Relaxed structures from a DFT study of the reaction S (adatom) + Si (top layer) → S (top layer) + Si (adatom) (incorporation of an adatom) on clean Si(001)-2×1

They can include metastable forms and reference structures, such as a clean host or a free molecule. Learned potentials proposed many of the starting structures, and made any amorphous part.

A slab (H32SSi112), relaxed in r2SCAN+rVV10 with the first 64 atoms held:
145
Lattice="15.3748 0 0 0 15.3748 0 0 0 22.5" pbc="T T F"
H 1.922 0.789 6
H 5.766 0.789 6
H 9.609 0.789 6
H 13.453 0.789 6
H 1.922 3.055 6
H 5.766 3.055 6
H 9.609 3.055 6
H 13.453 3.055 6
H 1.922 4.633 6
H 5.766 4.633 6
H 9.609 4.633 6
H 13.453 4.633 6
H 1.922 6.899 6
H 5.766 6.899 6
H 9.609 6.899 6
H 13.453 6.899 6
H 1.922 8.476 6
H 5.766 8.476 6
H 9.609 8.476 6
H 13.453 8.476 6
H 1.922 10.742 6
H 5.766 10.742 6
H 9.609 10.742 6
H 13.453 10.742 6
H 1.922 12.32 6
H 5.766 12.32 6
H 9.609 12.32 6
H 13.453 12.32 6
H 1.922 14.586 6
H 5.766 14.586 6
H 9.609 14.586 6
H 13.453 14.586 6
Si 1.922 1.922 6.968
Si 5.766 1.922 6.968
Si 9.609 1.922 6.968
Si 13.453 1.922 6.968
Si 1.922 5.766 6.968
Si 5.766 5.766 6.968
Si 9.609 5.766 6.968
Si 13.453 5.766 6.968
Si 1.922 9.609 6.968
Si 5.766 9.609 6.968
Si 9.609 9.609 6.968
Si 13.453 9.609 6.968
Si 1.922 13.453 6.968
Si 5.766 13.453 6.968
Si 9.609 13.453 6.968
Si 13.453 13.453 6.968
Si 0 1.922 8.327
Si 3.844 1.922 8.327
Si 7.687 1.922 8.327
Si 11.531 1.922 8.327
Si 0 5.766 8.327
Si 3.844 5.766 8.327
Si 7.687 5.766 8.327
Si 11.531 5.766 8.327
Si 0 9.609 8.327
Si 3.844 9.609 8.327
Si 7.687 9.609 8.327
Si 11.531 9.609 8.327
Si 0 13.453 8.327
Si 3.844 13.453 8.327
Si 7.687 13.453 8.327
Si 11.531 13.453 8.327
Si 3.908 0 9.682
Si 7.673 0 9.688
Si 11.594 0 9.684
Si 15.357 0 9.688
Si 3.862 3.842 9.683
Si 7.627 3.842 9.682
Si 11.549 3.84 9.68
Si 15.317 3.841 9.677
Si 3.91 7.687 9.685
Si 7.67 7.687 9.69
Si 11.575 7.687 9.692
Si 15.356 7.687 9.687
Si 3.862 11.533 9.683
Si 7.626 11.533 9.681
Si 11.549 11.534 9.68
Si 15.317 11.534 9.677
Si 1.954 0 10.941
Si 9.642 0 10.948
Si 1.893 3.843 10.938
Si 9.585 3.84 10.937
Si 1.953 7.688 10.94
Si 1.893 11.532 10.938
Si 9.585 11.534 10.937
Si 9.625 7.688 10.972
Si 5.794 0 11.142
Si 13.479 0 11.146
Si 5.737 3.841 11.137
Si 13.43 3.832 11.127
Si 13.47 7.688 11.138
Si 5.737 11.534 11.137
Si 13.43 11.543 11.127
Si 5.794 7.688 11.15
Si 1.92 1.923 12.267
Si 9.604 1.924 12.272
Si 9.573 5.746 12.276
Si 1.923 5.764 12.265
Si 1.923 9.611 12.265
Si 9.573 9.629 12.277
Si 1.92 13.453 12.267
Si 9.604 13.451 12.271
Si 5.763 1.921 12.549
Si 13.476 5.75 12.528
Si 13.475 9.625 12.528
Si 5.763 13.454 12.55
Si 13.45 1.923 12.555
Si 5.766 5.753 12.551
Si 5.766 9.622 12.551
Si 13.45 13.452 12.555
Si 3.735 1.816 13.803
Si 11.421 1.801 13.814
Si 0.105 2.03 13.805
Si 7.787 2.025 13.809
Si 7.788 5.639 13.807
Si 0.112 5.651 13.803
Si 11.445 5.738 13.764
Si 3.737 5.87 13.799
Si 3.738 9.505 13.799
Si 11.445 9.638 13.766
Si 0.112 9.722 13.803
Si 7.788 9.736 13.808
Si 0.106 13.344 13.804
Si 7.787 13.349 13.809
Si 3.735 13.56 13.803
Si 11.42 13.574 13.813
Si 0.988 -0.001 14.537
Si 8.678 -0.001 14.535
Si 2.849 3.845 14.537
Si 0.989 7.686 14.531
Si 2.849 11.531 14.537
Si 10.474 3.782 14.565
Si 10.473 11.593 14.565
Si 8.372 7.687 14.798
Si 10.676 7.687 14.796
Si 3.211 0.001 15.26
Si 10.901 0 15.276
Si 0.625 3.841 15.269
Si 8.262 3.832 15.29
Si 3.212 7.688 15.254
Si 0.625 11.533 15.268
Si 8.261 11.543 15.291
S 9.558 7.686 16.636

A slab (H32SSi112), relaxed in r2SCAN+rVV10 with the first 64 atoms held:
145
Lattice="15.3748 0 0 0 15.3748 0 0 0 22.5" pbc="T T F"
H 1.922 0.789 6
H 5.766 0.789 6
H 9.609 0.789 6
H 13.453 0.789 6
H 1.922 3.055 6
H 5.766 3.055 6
H 9.609 3.055 6
H 13.453 3.055 6
H 1.922 4.633 6
H 5.766 4.633 6
H 9.609 4.633 6
H 13.453 4.633 6
H 1.922 6.899 6
H 5.766 6.899 6
H 9.609 6.899 6
H 13.453 6.899 6
H 1.922 8.476 6
H 5.766 8.476 6
H 9.609 8.476 6
H 13.453 8.476 6
H 1.922 10.742 6
H 5.766 10.742 6
H 9.609 10.742 6
H 13.453 10.742 6
H 1.922 12.32 6
H 5.766 12.32 6
H 9.609 12.32 6
H 13.453 12.32 6
H 1.922 14.586 6
H 5.766 14.586 6
H 9.609 14.586 6
H 13.453 14.586 6
Si 1.922 1.922 6.968
Si 5.766 1.922 6.968
Si 9.609 1.922 6.968
Si 13.453 1.922 6.968
Si 1.922 5.766 6.968
Si 5.766 5.766 6.968
Si 9.609 5.766 6.968
Si 13.453 5.766 6.968
Si 1.922 9.609 6.968
Si 5.766 9.609 6.968
Si 9.609 9.609 6.968
Si 13.453 9.609 6.968
Si 1.922 13.453 6.968
Si 5.766 13.453 6.968
Si 9.609 13.453 6.968
Si 13.453 13.453 6.968
Si 0 1.922 8.327
Si 3.844 1.922 8.327
Si 7.687 1.922 8.327
Si 11.531 1.922 8.327
Si 0 5.766 8.327
Si 3.844 5.766 8.327
Si 7.687 5.766 8.327
Si 11.531 5.766 8.327
Si 0 9.609 8.327
Si 3.844 9.609 8.327
Si 7.687 9.609 8.327
Si 11.531 9.609 8.327
Si 0 13.453 8.327
Si 3.844 13.453 8.327
Si 7.687 13.453 8.327
Si 11.531 13.453 8.327
Si 3.861 0 9.687
Si 7.625 0 9.683
Si 11.546 0 9.688
Si 15.31 0 9.683
Si 3.902 3.841 9.676
Si 7.67 3.84 9.679
Si 11.592 3.842 9.682
Si 15.356 3.842 9.683
Si 3.863 7.687 9.687
Si 7.644 7.687 9.691
Si 11.549 7.687 9.69
Si 15.308 7.687 9.685
Si 3.902 11.534 9.676
Si 7.67 11.535 9.679
Si 11.592 11.533 9.682
Si 15.356 11.533 9.683
Si 1.89 0 10.941
Si 9.576 0 10.947
Si 1.951 3.842 10.938
Si 9.633 3.841 10.937
Si 1.891 7.687 10.94
Si 1.951 11.533 10.938
Si 9.633 11.534 10.937
Si 9.593 7.687 10.971
Si 5.74 0 11.144
Si 13.425 0 11.144
Si 5.789 3.833 11.125
Si 13.482 3.84 11.139
Si 5.749 7.687 11.137
Si 5.789 11.542 11.125
Si 13.482 11.534 11.139
Si 13.424 7.687 11.152
Si 1.925 1.922 12.267
Si 9.615 1.924 12.27
Si 9.647 5.747 12.277
Si 1.922 5.763 12.265
Si 1.922 9.611 12.264
Si 9.647 9.628 12.276
Si 1.925 13.453 12.268
Si 9.615 13.451 12.271
Si 5.744 5.75 12.527
Si 5.744 9.624 12.527
Si 5.769 1.923 12.552
Si 13.455 1.92 12.553
Si 13.452 5.752 12.553
Si 13.452 9.622 12.553
Si 5.77 13.451 12.551
Si 13.456 13.454 12.553
Si 0.112 1.814 13.805
Si 7.797 1.801 13.81
Si 3.742 2.032 13.802
Si 11.429 2.025 13.811
Si 11.429 5.64 13.81
Si 3.733 5.653 13.801
Si 7.774 5.738 13.764
Si 0.107 5.868 13.799
Si 0.108 9.505 13.799
Si 7.774 9.636 13.763
Si 3.733 9.723 13.801
Si 11.429 9.735 13.809
Si 3.742 13.343 13.802
Si 11.429 13.352 13.812
Si 0.111 13.559 13.806
Si 7.797 13.574 13.811
Si 2.866 0 14.536
Si 10.531 0.001 14.536
Si 0.999 3.843 14.537
Si 2.857 7.688 14.53
Si 0.999 11.53 14.538
Si 8.743 3.782 14.562
Si 8.743 11.592 14.562
Si 8.544 7.687 14.798
Si 10.85 7.688 14.806
Si 0.644 -0.001 15.26
Si 8.306 0 15.276
Si 3.223 3.842 15.268
Si 10.953 3.832 15.292
Si 0.634 7.686 15.252
Si 3.223 11.533 15.268
Si 10.952 11.544 15.29
S 9.656 7.688 16.639

A slab (H32SSi112), relaxed in r2SCAN+rVV10 with the first 64 atoms held:
145
Lattice="15.3748 0 0 0 15.3748 0 0 0 22.5" pbc="T T F"
H 1.922 0.789 6
H 5.766 0.789 6
H 9.609 0.789 6
H 13.453 0.789 6
H 1.922 3.055 6
H 5.766 3.055 6
H 9.609 3.055 6
H 13.453 3.055 6
H 1.922 4.633 6
H 5.766 4.633 6
H 9.609 4.633 6
H 13.453 4.633 6
H 1.922 6.899 6
H 5.766 6.899 6
H 9.609 6.899 6
H 13.453 6.899 6
H 1.922 8.476 6
H 5.766 8.476 6
H 9.609 8.476 6
H 13.453 8.476 6
H 1.922 10.742 6
H 5.766 10.742 6
H 9.609 10.742 6
H 13.453 10.742 6
H 1.922 12.32 6
H 5.766 12.32 6
H 9.609 12.32 6
H 13.453 12.32 6
H 1.922 14.586 6
H 5.766 14.586 6
H 9.609 14.586 6
H 13.453 14.586 6
Si 1.922 1.922 6.968
Si 5.766 1.922 6.968
Si 9.609 1.922 6.968
Si 13.453 1.922 6.968
Si 1.922 5.766 6.968
Si 5.766 5.766 6.968
Si 9.609 5.766 6.968
Si 13.453 5.766 6.968
Si 1.922 9.609 6.968
Si 5.766 9.609 6.968
Si 9.609 9.609 6.968
Si 13.453 9.609 6.968
Si 1.922 13.453 6.968
Si 5.766 13.453 6.968
Si 9.609 13.453 6.968
Si 13.453 13.453 6.968
Si 0 1.922 8.327
Si 3.844 1.922 8.327
Si 7.687 1.922 8.327
Si 11.531 1.922 8.327
Si 0 5.766 8.327
Si 3.844 5.766 8.327
Si 7.687 5.766 8.327
Si 11.531 5.766 8.327
Si 0 9.609 8.327
Si 3.844 9.609 8.327
Si 7.687 9.609 8.327
Si 11.531 9.609 8.327
Si 0 13.453 8.327
Si 3.844 13.453 8.327
Si 7.687 13.453 8.327
Si 11.531 13.453 8.327
Si 3.865 0.007 9.696
Si 7.625 0 9.685
Si 11.544 -0.001 9.681
Si 15.329 0.008 9.695
Si 3.898 3.845 9.68
Si 7.695 3.834 9.667
Si 11.581 3.841 9.684
Si 15.347 3.842 9.688
Si 3.84 7.685 9.682
Si 7.641 7.698 9.651
Si 11.565 7.69 9.656
Si 15.312 7.688 9.684
Si 3.899 11.527 9.697
Si 7.659 11.526 9.7
Si 11.582 11.533 9.69
Si 15.363 11.526 9.704
Si 1.942 3.862 10.947
Si 9.6 7.69 10.887
Si 9.579 15.371 10.942
Si 1.909 0.023 10.981
Si 9.634 3.834 10.966
Si 1.879 7.705 10.967
Si 1.958 11.51 10.983
Si 9.626 11.538 10.964
Si 5.82 3.81 11.09
Si 13.46 3.85 11.141
Si 5.755 7.72 11.073
Si 13.418 7.701 11.127
Si 13.467 11.525 11.148
Si 13.425 15.368 11.131
Si 5.781 11.508 11.175
Si 5.742 15.366 11.157
Si 9.644 5.796 12.224
Si 9.652 9.581 12.227
Si 9.597 1.908 12.277
Si 1.949 1.975 12.316
Si 1.846 5.77 12.279
Si 1.944 9.593 12.342
Si 1.932 13.459 12.285
Si 9.593 13.461 12.283
Si 5.819 5.777 12.386
Si 13.43 1.914 12.532
Si 13.374 5.784 12.527
Si 13.455 13.456 12.549
Si 5.794 1.929 12.56
Si 5.707 9.556 12.59
Si 13.422 9.605 12.557
Si 5.769 13.442 12.574
Si 3.815 5.771 13.565
Si 7.816 5.842 13.674
Si 7.826 9.519 13.68
Si 0.072 1.821 13.797
Si 7.807 1.813 13.826
Si 11.414 2.004 13.799
Si 11.362 5.817 13.8
Si 15.372 5.93 13.784
Si 0.073 9.494 13.807
Si 11.381 9.559 13.799
Si 3.741 13.321 13.828
Si 11.424 13.369 13.797
Si 0.112 13.546 13.798
Si 7.796 13.548 13.829
Si 3.791 2.038 13.86
Si 3.698 9.543 13.925
Si 0.798 3.9 14.505
Si 0.976 11.503 14.541
Si 8.688 3.854 14.558
Si 8.69 11.512 14.572
Si 2.874 15.368 14.569
Si 10.513 15.371 14.553
S 8.383 7.68 14.904
Si 3.099 4.003 15.037
Si 2.901 7.532 15.006
Si 10.904 3.893 15.123
Si 10.907 11.482 15.114
Si 0.643 0.004 15.226
Si 10.798 7.689 15.166
Si 3.189 11.484 15.247
Si 0.521 7.684 15.284
Si 8.295 15.369 15.297
Si 4.303 5.865 15.914

A slab (H32SSi112), relaxed in r2SCAN+rVV10 with the first 64 atoms held:
145
Lattice="15.3748 0 0 0 15.3748 0 0 0 22.5" pbc="T T F"
H 1.922 0.789 6
H 5.766 0.789 6
H 9.609 0.789 6
H 13.453 0.789 6
H 1.922 3.055 6
H 5.766 3.055 6
H 9.609 3.055 6
H 13.453 3.055 6
H 1.922 4.633 6
H 5.766 4.633 6
H 9.609 4.633 6
H 13.453 4.633 6
H 1.922 6.899 6
H 5.766 6.899 6
H 9.609 6.899 6
H 13.453 6.899 6
H 1.922 8.476 6
H 5.766 8.476 6
H 9.609 8.476 6
H 13.453 8.476 6
H 1.922 10.742 6
H 5.766 10.742 6
H 9.609 10.742 6
H 13.453 10.742 6
H 1.922 12.32 6
H 5.766 12.32 6
H 9.609 12.32 6
H 13.453 12.32 6
H 1.922 14.586 6
H 5.766 14.586 6
H 9.609 14.586 6
H 13.453 14.586 6
Si 1.922 1.922 6.968
Si 5.766 1.922 6.968
Si 9.609 1.922 6.968
Si 13.453 1.922 6.968
Si 1.922 5.766 6.968
Si 5.766 5.766 6.968
Si 9.609 5.766 6.968
Si 13.453 5.766 6.968
Si 1.922 9.609 6.968
Si 5.766 9.609 6.968
Si 9.609 9.609 6.968
Si 13.453 9.609 6.968
Si 1.922 13.453 6.968
Si 5.766 13.453 6.968
Si 9.609 13.453 6.968
Si 13.453 13.453 6.968
Si 0 1.922 8.327
Si 3.844 1.922 8.327
Si 7.687 1.922 8.327
Si 11.531 1.922 8.327
Si 0 5.766 8.327
Si 3.844 5.766 8.327
Si 7.687 5.766 8.327
Si 11.531 5.766 8.327
Si 0 9.609 8.327
Si 3.844 9.609 8.327
Si 7.687 9.609 8.327
Si 11.531 9.609 8.327
Si 0 13.453 8.327
Si 3.844 13.453 8.327
Si 7.687 13.453 8.327
Si 11.531 13.453 8.327
Si 3.902 0 9.69
Si 7.662 0 9.687
Si 11.584 0 9.689
Si 15.351 0 9.691
Si 3.859 3.846 9.691
Si 11.525 3.845 9.691
Si 15.333 3.836 9.669
Si 7.649 3.853 9.703
Si 3.907 7.687 9.668
Si 7.667 7.687 9.679
Si 11.601 7.687 9.658
Si 15.353 7.687 9.667
Si 3.86 11.529 9.691
Si 7.65 11.522 9.704
Si 11.526 11.529 9.691
Si 15.333 11.539 9.669
Si 1.944 0.001 10.95
Si 9.625 -0.001 10.948
Si 1.944 7.688 10.911
Si 9.654 7.687 10.903
Si 1.892 3.857 10.967
Si 9.589 3.895 11.021
Si 1.892 11.518 10.966
Si 9.59 11.478 11.021
Si 5.743 3.841 11.137
Si 13.44 3.795 11.085
Si 5.778 7.688 11.127
Si 13.48 7.687 11.112
Si 5.743 11.534 11.138
Si 13.439 11.58 11.084
Si 5.788 0 11.158
Si 13.472 0.001 11.151
Si 1.909 1.924 12.281
Si 9.597 1.925 12.283
Si 1.911 5.807 12.268
Si 9.634 5.868 12.339
Si 9.634 9.505 12.338
Si 1.91 9.569 12.269
Si 9.599 13.448 12.283
Si 1.908 13.451 12.279
Si 13.455 5.71 12.444
Si 13.455 9.664 12.443
Si 5.757 5.765 12.529
Si 5.757 9.61 12.53
Si 5.755 1.93 12.565
Si 13.434 1.921 12.559
Si 5.755 13.445 12.566
Si 13.434 13.456 12.558
Si 3.72 1.824 13.819
Si 11.401 1.819 13.818
Si 0.088 2.04 13.811
Si 7.784 2.053 13.824
Si 0.084 5.717 13.756
Si 3.728 5.885 13.796
Si 7.783 5.862 13.782
Si 11.532 5.884 13.796
Si 3.727 9.492 13.797
Si 7.784 9.511 13.783
Si 11.532 9.49 13.794
Si 0.083 9.658 13.756
Si 0.088 13.337 13.808
Si 7.786 13.319 13.823
Si 3.718 13.552 13.818
Si 11.402 13.558 13.819
Si 2.826 3.862 14.526
Si 10.549 3.88 14.527
Si 2.822 11.515 14.527
Si 10.554 11.495 14.528
Si 0.971 0.001 14.556
Si 8.67 -0.001 14.575
S 7.771 7.686 15.019
Si 14.206 7.687 14.962
Si 8.333 3.965 15.149
Si 1.021 7.689 15.056
Si 8.338 11.408 15.148
Si 0.608 3.897 15.219
Si 0.602 11.48 15.218
Si 3.193 0 15.263
Si 10.897 0.001 15.279
Si 3.404 7.688 15.36
Si 11.834 7.688 15.364

A slab (H32SSi112), relaxed in r2SCAN+rVV10 with the first 64 atoms held:
145
Lattice="15.3748 0 0 0 15.3748 0 0 0 22.5" pbc="T T F"
H 1.922 0.789 6
H 5.766 0.789 6
H 9.609 0.789 6
H 13.453 0.789 6
H 1.922 3.055 6
H 5.766 3.055 6
H 9.609 3.055 6
H 13.453 3.055 6
H 1.922 4.633 6
H 5.766 4.633 6
H 9.609 4.633 6
H 13.453 4.633 6
H 1.922 6.899 6
H 5.766 6.899 6
H 9.609 6.899 6
H 13.453 6.899 6
H 1.922 8.476 6
H 5.766 8.476 6
H 9.609 8.476 6
H 13.453 8.476 6
H 1.922 10.742 6
H 5.766 10.742 6
H 9.609 10.742 6
H 13.453 10.742 6
H 1.922 12.32 6
H 5.766 12.32 6
H 9.609 12.32 6
H 13.453 12.32 6
H 1.922 14.586 6
H 5.766 14.586 6
H 9.609 14.586 6
H 13.453 14.586 6
Si 1.922 1.922 6.968
Si 5.766 1.922 6.968
Si 9.609 1.922 6.968
Si 13.453 1.922 6.968
Si 1.922 5.766 6.968
Si 5.766 5.766 6.968
Si 9.609 5.766 6.968
Si 13.453 5.766 6.968
Si 1.922 9.609 6.968
Si 5.766 9.609 6.968
Si 9.609 9.609 6.968
Si 13.453 9.609 6.968
Si 1.922 13.453 6.968
Si 5.766 13.453 6.968
Si 9.609 13.453 6.968
Si 13.453 13.453 6.968
Si 0 1.922 8.327
Si 3.844 1.922 8.327
Si 7.687 1.922 8.327
Si 11.531 1.922 8.327
Si 0 5.766 8.327
Si 3.844 5.766 8.327
Si 7.687 5.766 8.327
Si 11.531 5.766 8.327
Si 0 9.609 8.327
Si 3.844 9.609 8.327
Si 7.687 9.609 8.327
Si 11.531 9.609 8.327
Si 0 13.453 8.327
Si 3.844 13.453 8.327
Si 7.687 13.453 8.327
Si 11.531 13.453 8.327
Si 3.863 0.001 9.69
Si 3.901 3.847 9.684
Si 7.673 3.849 9.691
Si 11.585 3.846 9.692
Si 15.339 3.849 9.699
Si 3.857 7.687 9.677
Si 7.633 7.687 9.675
Si 11.566 7.686 9.661
Si 15.338 7.675 9.66
Si 3.904 11.531 9.678
Si 7.665 11.534 9.683
Si 11.581 11.531 9.68
Si 15.372 11.54 9.671
Si 7.645 15.368 9.706
Si 11.535 15.371 9.699
Si 15.299 15.371 9.692
Si 1.887 0.001 10.939
Si 1.944 3.844 10.942
Si 1.897 7.688 10.943
Si 9.603 7.702 10.909
Si 1.954 11.534 10.943
Si 9.625 11.553 10.948
Si 9.635 3.843 10.967
Si 9.592 15.346 11.008
Si 5.794 3.845 11.145
Si 5.736 7.697 11.119
Si 13.458 7.654 11.085
Si 5.784 11.538 11.136
Si 13.49 11.558 11.099
Si 13.454 3.854 11.177
Si 5.743 15.37 11.151
Si 13.405 15.361 11.165
Si 9.659 5.803 12.241
Si 9.577 9.613 12.222
Si 1.913 1.923 12.268
Si 9.607 1.923 12.296
Si 1.914 5.766 12.269
Si 1.916 9.611 12.269
Si 1.911 13.457 12.27
Si 13.531 9.596 12.398
Si 9.583 13.415 12.355
Si 5.731 5.792 12.535
Si 5.742 9.601 12.533
Si 5.757 1.927 12.556
Si 13.435 1.916 12.573
Si 13.422 5.798 12.59
Si 5.766 13.448 12.561
Si 13.421 13.425 12.584
Si 11.503 9.572 13.552
Si 7.818 5.856 13.689
Si 7.804 9.728 13.707
Si 0.099 1.812 13.807
Si 7.783 1.839 13.813
Si 3.726 2.029 13.803
Si 11.404 2 13.833
Si 3.721 5.664 13.815
Si 0.098 5.882 13.81
Si 0.087 9.5 13.792
Si 3.729 9.72 13.806
Si 3.73 13.34 13.8
Si 7.77 13.361 13.837
Si 0.093 13.558 13.801
Si 11.363 5.775 13.871
Si 11.408 13.279 13.909
Si 0.977 3.846 14.541
Si 2.835 7.697 14.538
Si 0.971 11.527 14.531
Si 2.85 15.368 14.538
Si 8.699 3.861 14.593
Si 10.507 15.334 14.581
S 8.311 7.719 14.878
Si 10.665 7.815 14.935
Si 10.498 11.318 14.984
Si 8.289 15.312 15.137
Si 10.909 3.87 15.227
Si 8.146 11.466 15.246
Si 3.203 3.841 15.265
Si 0.609 7.698 15.266
Si 3.196 11.531 15.263
Si 0.624 15.371 15.261
Si 11.787 9.604 15.938

A slab (H32SSi112), relaxed in r2SCAN+rVV10 with the first 64 atoms held:
145
Lattice="15.3748 0 0 0 15.3748 0 0 0 22.5" pbc="T T F"
H 1.922 0.789 6
H 5.766 0.789 6
H 9.609 0.789 6
H 13.453 0.789 6
H 1.922 3.055 6
H 5.766 3.055 6
H 9.609 3.055 6
H 13.453 3.055 6
H 1.922 4.633 6
H 5.766 4.633 6
H 9.609 4.633 6
H 13.453 4.633 6
H 1.922 6.899 6
H 5.766 6.899 6
H 9.609 6.899 6
H 13.453 6.899 6
H 1.922 8.476 6
H 5.766 8.476 6
H 9.609 8.476 6
H 13.453 8.476 6
H 1.922 10.742 6
H 5.766 10.742 6
H 9.609 10.742 6
H 13.453 10.742 6
H 1.922 12.32 6
H 5.766 12.32 6
H 9.609 12.32 6
H 13.453 12.32 6
H 1.922 14.586 6
H 5.766 14.586 6
H 9.609 14.586 6
H 13.453 14.586 6
Si 1.922 1.922 6.968
Si 5.766 1.922 6.968
Si 9.609 1.922 6.968
Si 13.453 1.922 6.968
Si 1.922 5.766 6.968
Si 5.766 5.766 6.968
Si 9.609 5.766 6.968
Si 13.453 5.766 6.968
Si 1.922 9.609 6.968
Si 5.766 9.609 6.968
Si 9.609 9.609 6.968
Si 13.453 9.609 6.968
Si 1.922 13.453 6.968
Si 5.766 13.453 6.968
Si 9.609 13.453 6.968
Si 13.453 13.453 6.968
Si 0 1.922 8.327
Si 3.844 1.922 8.327
Si 7.687 1.922 8.327
Si 11.531 1.922 8.327
Si 0 5.766 8.327
Si 3.844 5.766 8.327
Si 7.687 5.766 8.327
Si 11.531 5.766 8.327
Si 0 9.609 8.327
Si 3.844 9.609 8.327
Si 7.687 9.609 8.327
Si 11.531 9.609 8.327
Si 0 13.453 8.327
Si 3.844 13.453 8.327
Si 7.687 13.453 8.327
Si 11.531 13.453 8.327
Si 3.902 -0.001 9.682
Si 7.683 0.004 9.703
Si 11.575 0.004 9.702
Si 15.337 0.005 9.701
Si 3.866 3.846 9.687
Si 7.63 3.843 9.685
Si 11.546 3.84 9.679
Si 15.33 3.833 9.664
Si 0.002 7.698 9.667
Si 3.897 7.689 9.671
Si 7.66 7.689 9.672
Si 11.595 7.688 9.665
Si 3.864 11.528 9.69
Si 7.637 11.525 9.694
Si 11.551 11.53 9.686
Si 15.304 11.527 9.691
Si 1.944 0.003 10.939
Si 1.896 3.842 10.939
Si 9.584 3.819 10.948
Si 1.954 7.689 10.944
Si 9.634 7.671 10.908
Si 1.889 11.533 10.942
Si 9.639 0.031 11.004
Si 9.598 11.534 10.963
Si 5.788 0.001 11.14
Si 5.744 3.844 11.145
Si 13.448 3.807 11.094
Si 5.777 7.686 11.118
Si 13.497 7.707 11.09
Si 13.452 0.02 11.176
Si 5.746 11.527 11.153
Si 13.41 11.527 11.164
Si 9.571 5.761 12.22
Si 9.623 9.573 12.238
Si 1.912 1.923 12.271
Si 1.917 5.764 12.267
Si 1.914 9.612 12.269
Si 1.911 13.456 12.267
Si 9.597 13.453 12.297
Si 9.616 1.955 12.357
Si 13.526 5.759 12.401
Si 5.757 1.92 12.549
Si 5.747 5.788 12.539
Si 5.747 9.584 12.55
Si 13.407 1.954 12.603
Si 13.442 9.579 12.564
Si 5.757 13.453 12.555
Si 13.435 13.456 12.571
Si 11.495 5.775 13.555
Si 7.812 5.686 13.724
Si 7.835 9.648 13.719
Si 3.73 1.815 13.8
Si 0.092 2.041 13.803
Si 7.752 2.101 13.829
Si 0.087 5.655 13.788
Si 3.728 5.872 13.805
Si 3.723 9.493 13.816
Si 11.39 9.5 13.831
Si 0.099 9.714 13.808
Si 0.099 13.351 13.806
Si 7.778 13.35 13.814
Si 3.726 13.562 13.802
Si 11.408 13.572 13.84
Si 11.383 1.999 13.928
Si 0.978 0.011 14.537
Si 2.843 3.842 14.537
Si 0.968 7.678 14.534
Si 2.848 11.531 14.539
Si 8.622 0.05 14.566
Si 10.495 11.54 14.566
S 8.278 7.682 14.86
Si 10.544 4.019 14.965
Si 10.608 7.528 14.951
Si 10.838 0.054 15.209
Si 8.276 11.461 15.205
Si 3.203 0.003 15.259
Si 0.613 3.853 15.261
Si 8.184 3.95 15.298
Si 3.191 7.677 15.27
Si 0.622 11.533 15.262
Si 11.781 5.779 15.945
